Relaxed structures: I-42m Cu2HgSiTe4(110) on Fm-3m Cs2SnCl6(110)

3 cells of Cu2HgSiTe4(110) on 2 of Cs2SnCl6(110), with [1-11] along [1-10]; the film is strained by +0.7% and −3.0% in the plane and +0.7% along its normal. The learned potential PET-MAD placed the film on the substrate, for up to three pairs of terminations. DFT then relaxed up to 6 Å on each side of the interface, with the rest of the substrate held and the rest of the film rigid, and the same atoms of each slab alone.

The interface (60 Cl, 20 Cs, 36 Cu, 18 Hg, 18 Si, 10 Sn and 72 Te atoms), relaxed in r2SCAN+rVV10:
234
Lattice="7.2744 0 0 0 20.5751 0 0 0 60.48" pbc="T T F"
Cl 5.512 0.004 7.37
Cl 1.758 10.284 7.371
Cl 5.512 10.291 7.37
Cl 1.758 20.572 7.371
Sn 7.272 10.285 9.032
Sn 7.272 20.573 9.032
Cl 0.001 2.454 9.097
Cs 3.639 2.467 9.133
Cs 3.639 7.818 9.124
Cl 7.268 7.829 9.091
Cl 0.001 12.741 9.097
Cs 3.639 12.755 9.133
Cs 3.639 18.106 9.124
Cl 7.268 18.117 9.091
Cl 1.714 10.283 10.821
Cl 5.558 10.285 10.821
Cl 1.714 20.571 10.821
Cl 5.558 20.572 10.821
Cl 1.918 5.147 10.978
Cl 5.355 5.141 10.976
Cl 1.918 15.435 10.978
Cl 5.355 15.428 10.976
Cs 0.002 2.559 12.721
Cl 3.631 2.695 12.731
Sn 3.638 5.145 12.737
Cl 3.639 7.597 12.732
Cs 0.002 7.729 12.721
Cs 0.002 12.846 12.721
Cl 3.631 12.983 12.731
Sn 3.638 15.433 12.737
Cl 3.639 17.884 12.732
Cs 0.002 18.017 12.721
Cl 1.904 5.144 14.468
Cl 5.371 5.144 14.468
Cl 1.904 15.431 14.468
Cl 5.371 15.431 14.468
Cl 1.734 0 14.638
Cl 5.541 0 14.638
Cl 1.734 10.288 14.638
Cl 5.541 10.288 14.638
Sn 0 0 16.371
Cl 0 2.452 16.371
Cs 3.637 2.572 16.371
Cs 3.637 7.716 16.371
Cl 0 7.836 16.371
Sn 0 10.288 16.371
Cl 0 12.739 16.371
Cs 3.637 12.86 16.371
Cs 3.637 18.003 16.371
Cl 0 18.123 16.371
Cl 1.734 0 18.105
Cl 5.541 0 18.105
Cl 1.734 10.288 18.105
Cl 5.541 10.288 18.105
Cl 1.904 5.144 18.275
Cl 5.371 5.144 18.275
Cl 1.904 15.431 18.275
Cl 5.371 15.431 18.275
Cs 7.265 2.546 20.036
Sn 3.642 5.15 20.016
Cl 3.653 7.609 19.991
Cs 0.014 12.876 19.997
Cl 3.644 13.003 20.049
Sn 3.635 15.448 19.998
Cl 3.628 17.895 19.974
Cs 7.264 18.002 19.96
Cl 3.634 2.709 20.066
Cs 0.045 7.764 20.076
Cl 1.889 15.474 21.725
Cl 5.364 15.483 21.729
Cl 1.928 5.184 21.781
Cl 5.38 5.17 21.764
Cl 1.732 20.508 21.815
Cl 5.69 10.322 21.885
Cl 5.499 20.478 21.932
Cl 1.844 10.573 22.274
Cs 3.787 7.912 23.547
Cl 7.099 13.086 23.492
Cl 7.272 17.982 23.5
Cl 7.239 2.284 23.6
Cs 3.669 17.927 23.618
Sn 0.045 20.413 23.597
Cs 3.578 2.448 23.841
Sn 7.192 10.665 23.817
Cs 3.572 13.192 23.836
Cl 0.207 8.254 24.173
Cl 1.823 20.287 25.235
Cl 5.281 10.628 25.28
Cl 5.524 20.342 25.369
Cl 1.383 11.213 25.78
Te 5.846 15.701 26.631
Te 0.366 2.475 27.199
Te 3.36 8.165 27.241
Cu 1.245 9.466 27.208
Cu 6.506 0.268 27.429
Cu 3.665 15.982 27.604
Te 4.739 11.986 28.735
Te 4.303 2.126 28.802
Si 6.703 16.447 28.839
Te 2.4 5.187 28.931
Te 0.063 18.944 28.888
Te 6.918 8.864 28.997
Si 4.431 9.455 29.016
Si 1.82 2.722 29.146
Te 1.838 15.589 29.131
Hg 4.798 20.086 29.475
Hg 7.221 6.143 29.568
Hg 2.32 12.806 29.576
Te 5.545 15.487 30.927
Cu 5.402 12.911 31.048
Te 0.588 1.766 31.125
Cu 5.429 2.551 31.067
Te 3.151 8.662 31.062
Cu 3.113 6.118 31.18
Cu 0.747 9.476 31.196
Cu 3.174 16.347 31.189
Cu 0.726 19.81 31.196
Te 5.463 5.133 31.432
Te 3.126 18.896 31.365
Te 0.534 12.002 31.474
Te 4.608 1.73 33.374
Hg 1.955 2.648 33.374
Te 1.992 5.453 33.374
Si 6.815 6.073 33.376
Te 7.032 8.588 33.374
Hg 4.38 9.507 33.374
Te 4.417 12.312 33.374
Si 1.965 12.931 33.376
Te 2.183 15.447 33.374
Hg 6.804 16.365 33.374
Te 6.842 19.17 33.374
Si 4.39 19.79 33.376
Te 5.523 5.181 35.372
Te 0.673 12.04 35.372
Te 3.098 18.898 35.372
Cu 5.577 2.648 35.548
Cu 0.727 9.506 35.548
Cu 3.152 16.364 35.548
Cu 3.152 6.074 35.557
Cu 5.577 12.932 35.557
Cu 0.727 19.79 35.557
Te 0.672 1.752 35.736
Te 3.097 8.61 35.736
Te 5.522 15.469 35.736
Te 4.417 2.024 37.731
Si 1.965 2.644 37.733
Te 2.183 5.159 37.731
Hg 6.804 6.077 37.732
Te 6.842 8.883 37.731
Si 4.39 9.502 37.733
Te 4.608 12.017 37.731
Hg 1.955 12.936 37.732
Te 1.992 15.741 37.731
Si 6.815 16.361 37.733
Te 7.032 18.876 37.731
Hg 4.38 19.794 37.732
Te 0.673 1.752 39.729
Te 3.098 8.61 39.729
Te 5.523 15.469 39.729
Cu 5.577 2.644 39.914
Cu 3.152 6.077 39.905
Cu 0.727 9.503 39.914
Cu 5.577 12.935 39.905
Cu 3.152 16.361 39.914
Cu 0.727 19.794 39.905
Te 5.522 5.181 40.093
Te 0.672 12.039 40.093
Te 3.097 18.898 40.093
Te 4.608 1.73 42.088
Hg 1.955 2.648 42.089
Te 1.992 5.453 42.088
Si 6.815 6.073 42.09
Te 7.032 8.588 42.088
Hg 4.38 9.507 42.089
Te 4.417 12.312 42.088
Si 1.965 12.931 42.09
Te 2.183 15.447 42.088
Hg 6.804 16.365 42.089
Te 6.842 19.17 42.088
Si 4.39 19.79 42.09
Te 5.523 5.181 44.086
Te 0.673 12.04 44.086
Te 3.098 18.898 44.086
Cu 5.577 2.648 44.262
Cu 3.152 6.074 44.271
Cu 0.727 9.506 44.262
Cu 5.577 12.932 44.271
Cu 3.152 16.364 44.262
Cu 0.727 19.79 44.271
Te 0.672 1.752 44.451
Te 3.097 8.61 44.451
Te 5.522 15.469 44.451
Te 4.417 2.024 46.445
Si 1.965 2.644 46.447
Te 2.183 5.159 46.445
Hg 6.804 6.077 46.446
Te 6.842 8.883 46.445
Si 4.39 9.502 46.447
Te 4.608 12.017 46.445
Hg 1.955 12.936 46.446
Te 1.992 15.741 46.445
Si 6.815 16.361 46.447
Te 7.032 18.876 46.445
Hg 4.38 19.794 46.446
Te 0.612 1.729 48.386
Te 3.037 8.587 48.386
Te 5.462 15.445 48.386
Cu 3.262 6.067 48.559
Cu 5.687 12.925 48.559
Cu 0.837 19.784 48.559
Cu 5.446 2.604 48.762
Cu 0.597 9.462 48.762
Cu 3.021 16.321 48.762
Te 5.616 5.177 48.86
Te 0.767 12.035 48.86
Te 3.191 18.893 48.86
Hg 2.467 2.591 50.238
Hg 4.892 9.45 50.238
Hg 0.042 16.308 50.238
Te 1.99 5.353 50.648
Te 4.415 12.211 50.648
Te 6.84 19.07 50.648
Si 6.825 6.068 50.954
Si 1.975 12.927 50.954
Si 4.4 19.785 50.954
Te 4.871 1.703 51.101
Te 0.021 8.561 51.101
Te 2.446 15.42 51.101
Cu 3.824 5.609 52.224
Cu 6.248 12.467 52.224
Cu 1.399 19.325 52.224
Te 6.024 5.135 53.079
Te 1.174 11.993 53.079
Te 3.599 18.852 53.079

The strained slab of I-42m Cu2HgSiTe4(110) alone (36 Cu, 18 Hg, 18 Si and 72 Te atoms), relaxed in r2SCAN+rVV10:
144
Lattice="7.2744 0 0 0 20.5751 0 0 0 40.32" pbc="T T F"
Te 1.113 1.73 7.008
Te 3.539 8.59 7.009
Te 5.963 15.447 7.008
Cu 6.184 2.199 7.845
Cu 1.335 9.06 7.844
Cu 3.76 15.916 7.844
Te 2.368 5.143 9.004
Te 4.793 12.003 9.003
Te 7.218 18.86 9.003
Si 1.915 2.639 9.139
Si 4.34 9.499 9.14
Si 6.765 16.356 9.138
Te 4.369 1.929 9.416
Te 6.794 8.789 9.416
Te 1.944 15.646 9.416
Hg 7.235 6.043 9.832
Hg 2.385 12.901 9.832
Hg 4.81 19.759 9.832
Te 0.718 1.748 11.227
Te 3.143 8.606 11.227
Te 5.568 15.464 11.227
Cu 2.996 6.037 11.322
Cu 5.421 12.895 11.322
Cu 0.572 19.753 11.322
Cu 5.637 2.635 11.501
Cu 0.788 9.494 11.501
Cu 3.212 16.352 11.501
Te 5.416 5.15 11.693
Te 0.566 12.009 11.693
Te 2.991 18.866 11.693
Te 4.574 1.732 13.625
Hg 1.921 2.65 13.625
Te 1.959 5.455 13.625
Si 6.781 6.075 13.627
Te 6.999 8.59 13.625
Hg 4.346 9.508 13.625
Te 4.384 12.314 13.625
Si 1.932 12.934 13.627
Te 2.149 15.449 13.625
Hg 6.771 16.367 13.625
Te 6.808 19.172 13.625
Si 4.356 19.792 13.627
Te 5.49 5.183 15.623
Te 0.64 12.042 15.623
Te 3.065 18.9 15.623
Cu 5.543 2.65 15.799
Cu 3.119 6.076 15.808
Cu 0.694 9.508 15.799
Cu 5.543 12.934 15.808
Cu 3.119 16.366 15.799
Cu 0.694 19.792 15.808
Te 0.639 1.754 15.987
Te 3.064 8.612 15.987
Te 5.489 15.471 15.987
Te 4.384 2.026 17.982
Si 1.932 2.646 17.983
Te 2.149 5.161 17.982
Hg 6.771 6.079 17.983
Te 6.808 8.885 17.982
Si 4.356 9.504 17.983
Te 4.574 12.019 17.982
Hg 1.921 12.938 17.983
Te 1.959 15.743 17.982
Si 6.781 16.363 17.983
Te 6.999 18.878 17.982
Hg 4.346 19.796 17.983
Te 0.64 1.754 19.98
Te 3.065 8.612 19.98
Te 5.49 15.471 19.98
Cu 5.543 2.647 20.165
Cu 3.119 6.079 20.156
Cu 0.694 9.505 20.165
Cu 5.543 12.937 20.156
Cu 3.119 16.363 20.165
Cu 0.694 19.796 20.156
Te 5.489 5.183 20.344
Te 0.639 12.041 20.344
Te 3.064 18.9 20.344
Te 4.574 1.732 22.339
Hg 1.921 2.65 22.34
Te 1.959 5.455 22.339
Si 6.781 6.075 22.341
Te 6.999 8.59 22.339
Hg 4.346 9.508 22.34
Te 4.384 12.314 22.339
Si 1.932 12.934 22.341
Te 2.149 15.449 22.339
Hg 6.771 16.367 22.34
Te 6.808 19.172 22.339
Si 4.356 19.792 22.341
Te 5.49 5.183 24.337
Te 0.64 12.042 24.337
Te 3.065 18.9 24.337
Cu 5.543 2.65 24.513
Cu 3.119 6.076 24.522
Cu 0.694 9.508 24.513
Cu 5.543 12.934 24.522
Cu 3.119 16.366 24.513
Cu 0.694 19.792 24.522
Te 0.639 1.754 24.701
Te 3.064 8.612 24.701
Te 5.489 15.471 24.701
Te 4.384 2.026 26.696
Si 1.932 2.646 26.698
Te 2.149 5.161 26.696
Hg 6.771 6.079 26.697
Te 6.808 8.885 26.696
Si 4.356 9.504 26.698
Te 4.574 12.019 26.696
Hg 1.921 12.938 26.697
Te 1.959 15.743 26.696
Si 6.781 16.363 26.698
Te 6.999 18.878 26.696
Hg 4.346 19.796 26.697
Te 0.578 1.731 28.636
Te 3.003 8.589 28.636
Te 5.428 15.447 28.636
Cu 3.229 6.069 28.81
Cu 5.654 12.928 28.81
Cu 0.804 19.786 28.81
Cu 5.413 2.606 29.012
Cu 0.563 9.464 29.012
Cu 2.988 16.323 29.012
Te 5.583 5.179 29.11
Te 0.733 12.037 29.11
Te 3.158 18.895 29.11
Hg 2.433 2.593 30.489
Hg 4.858 9.452 30.489
Hg 0.009 16.31 30.489
Te 1.957 5.355 30.899
Te 4.381 12.213 30.899
Te 6.806 19.072 30.899
Si 6.791 6.07 31.205
Si 1.942 12.928 31.205
Si 4.366 19.787 31.205
Te 4.837 1.705 31.352
Te 7.262 8.563 31.352
Te 2.412 15.422 31.352
Cu 3.79 5.611 32.475
Cu 6.215 12.469 32.475
Cu 1.365 19.327 32.475
Te 5.99 5.137 33.33
Te 1.141 11.995 33.33
Te 3.565 18.854 33.33
